Relaxed point defects in ZrNiHg (Cmcm)

Each is one defect in a periodic cell, named by the atoms that it adds and removes. Nearby atoms may have rearranged, and its site needn't be the most stable one. Unless it was free, the lattice is the bulk crystal's, which may come from another functional.

One Zr vacancy (Hg18Ni18Zr17), relaxed in r2SCAN:
53
Lattice="-4.9721 -8.1083 0 4.9721 -8.1083 0 0 0 11.9892" pbc="T T T"
Hg 0 -11.337 0.999
Ni -3.306 -8.818 0.999
Ni 0 -8.751 0.999
Ni 3.306 -8.818 0.999
Zr -1.702 -6.639 0.999
Zr 1.702 -6.639 0.999
Hg -1.692 -3.313 0.999
Hg 1.692 -3.313 0.999
Hg -1.581 -12.965 2.95
Hg 1.581 -12.965 2.95
Zr -1.658 -9.489 2.989
Zr 1.658 -9.489 2.989
Ni -3.354 -7.428 2.981
Ni 0 -7.369 2.97
Ni 3.354 -7.428 2.981
Hg 0 -4.78 3.004
Zr 0 -1.444 2.977
Zr 0 -14.793 5.012
Hg 0 -11.403 4.993
Ni -3.333 -8.817 4.994
Ni 0 -8.8 4.971
Ni 3.333 -8.817 4.994
Zr -1.671 -6.703 4.961
Zr 1.671 -6.703 4.961
Hg -1.663 -3.301 4.994
Hg 1.663 -3.301 4.994
Hg -1.67 -12.909 6.994
Hg 1.67 -12.909 6.994
Zr -1.656 -9.513 6.994
Zr 1.656 -9.513 6.994
Ni -3.286 -7.397 6.994
Ni 0 -7.403 6.994
Ni 3.286 -7.397 6.994
Hg 0 -4.822 6.994
Zr 0 -1.379 6.994
Zr 0 -14.793 8.975
Hg 0 -11.403 8.995
Ni -3.333 -8.817 8.994
Ni 0 -8.8 9.016
Ni 3.333 -8.817 8.994
Zr -1.671 -6.703 9.026
Zr 1.671 -6.703 9.026
Hg -1.663 -3.301 8.993
Hg 1.663 -3.301 8.993
Hg -1.581 -12.965 11.037
Hg 1.581 -12.965 11.037
Zr -1.658 -9.489 10.998
Zr 1.658 -9.489 10.998
Ni -3.354 -7.428 11.006
Ni 0 -7.369 11.017
Ni 3.354 -7.428 11.006
Hg 0 -4.78 10.983
Zr 0 -1.444 11.011

One Hg vacancy (Hg17Ni18Zr18), relaxed in r2SCAN:
53
Lattice="-4.9721 -8.1083 0 4.9721 -8.1083 0 0 0 11.9892" pbc="T T T"
Zr 0 -14.876 0.999
Ni -3.292 -8.832 0.999
Ni 0 -8.815 0.999
Ni 3.292 -8.832 0.999
Zr -1.66 -6.684 0.999
Zr 1.66 -6.684 0.999
Hg -1.725 -3.307 0.999
Hg 1.725 -3.307 0.999
Hg -1.582 -12.882 2.896
Hg 1.582 -12.882 2.896
Zr -1.646 -9.528 2.992
Zr 1.646 -9.528 2.992
Ni -3.283 -7.392 2.994
Ni 0 -7.391 3.01
Ni 3.283 -7.392 2.994
Hg 0 -4.791 2.992
Zr 0 -1.423 2.997
Hg 0 -11.411 4.94
Zr 0 -14.792 4.961
Ni -3.309 -8.822 4.984
Ni 0 -8.81 5.004
Ni 3.309 -8.822 4.984
Zr -1.66 -6.698 5.012
Zr 1.66 -6.698 5.012
Hg -1.676 -3.314 4.989
Hg 1.676 -3.314 4.989
Hg -1.627 -12.915 6.994
Hg 1.627 -12.915 6.994
Zr -1.653 -9.532 6.994
Zr 1.653 -9.532 6.994
Ni -3.343 -7.41 6.994
Ni 0 -7.394 6.994
Ni 3.343 -7.41 6.994
Hg 0 -4.796 6.994
Zr 0 -1.409 6.994
Zr 0 -14.792 9.026
Hg 0 -11.411 9.047
Ni -3.309 -8.822 9.004
Ni 0 -8.81 8.983
Ni 3.309 -8.822 9.004
Zr -1.66 -6.698 8.975
Zr 1.66 -6.698 8.975
Hg -1.676 -3.314 8.998
Hg 1.676 -3.314 8.998
Zr -1.646 -9.528 10.995
Zr 1.646 -9.528 10.995
Ni -3.283 -7.392 10.993
Ni 0 -7.391 10.977
Ni 3.283 -7.392 10.993
Hg 0 -4.791 10.995
Zr 0 -1.423 10.99
Hg -1.582 -12.882 11.091
Hg 1.582 -12.882 11.091

One Ni vacancy (Hg18Ni17Zr18), relaxed in r2SCAN:
53
Lattice="-4.9721 -8.1083 0 4.9721 -8.1083 0 0 0 11.9892" pbc="T T T"
Zr 0 -14.805 0.999
Hg 0 -11.192 0.999
Ni -3.407 -8.813 0.999
Ni 3.407 -8.813 0.999
Zr -1.688 -6.691 0.999
Zr 1.688 -6.691 0.999
Hg -1.66 -3.304 0.999
Hg 1.66 -3.304 0.999
Zr -1.675 -9.496 2.945
Zr 1.675 -9.496 2.945
Ni 0 -7.462 2.894
Hg -1.64 -12.909 2.968
Hg 1.64 -12.909 2.968
Ni -3.336 -7.401 3.006
Ni 3.336 -7.401 3.006
Hg 0 -4.83 2.99
Zr 0 -1.428 3.042
Zr 0 -14.813 5.013
Hg 0 -11.394 4.969
Ni -3.271 -8.822 4.993
Ni 0 -8.797 4.961
Ni 3.271 -8.822 4.993
Zr -1.656 -6.704 4.977
Zr 1.656 -6.704 4.977
Hg -1.677 -3.31 4.986
Hg 1.677 -3.31 4.986
Hg -1.655 -12.918 6.994
Hg 1.655 -12.918 6.994
Zr -1.646 -9.525 6.994
Zr 1.646 -9.525 6.994
Ni -3.282 -7.407 6.994
Ni 0 -7.408 6.994
Ni 3.282 -7.407 6.994
Hg 0 -4.808 6.994
Zr 0 -1.406 6.994
Zr 0 -14.813 8.974
Hg 0 -11.394 9.018
Ni -3.271 -8.822 8.995
Ni 0 -8.797 9.026
Ni 3.271 -8.822 8.995
Zr -1.656 -6.704 9.01
Zr 1.656 -6.704 9.01
Hg -1.677 -3.31 9.001
Hg 1.677 -3.31 9.001
Zr 0 -1.428 10.945
Hg -1.64 -12.909 11.02
Hg 1.64 -12.909 11.02
Zr -1.675 -9.496 11.043
Zr 1.675 -9.496 11.043
Ni -3.336 -7.401 10.981
Ni 3.336 -7.401 10.981
Hg 0 -4.83 10.997
Ni 0 -7.462 11.094
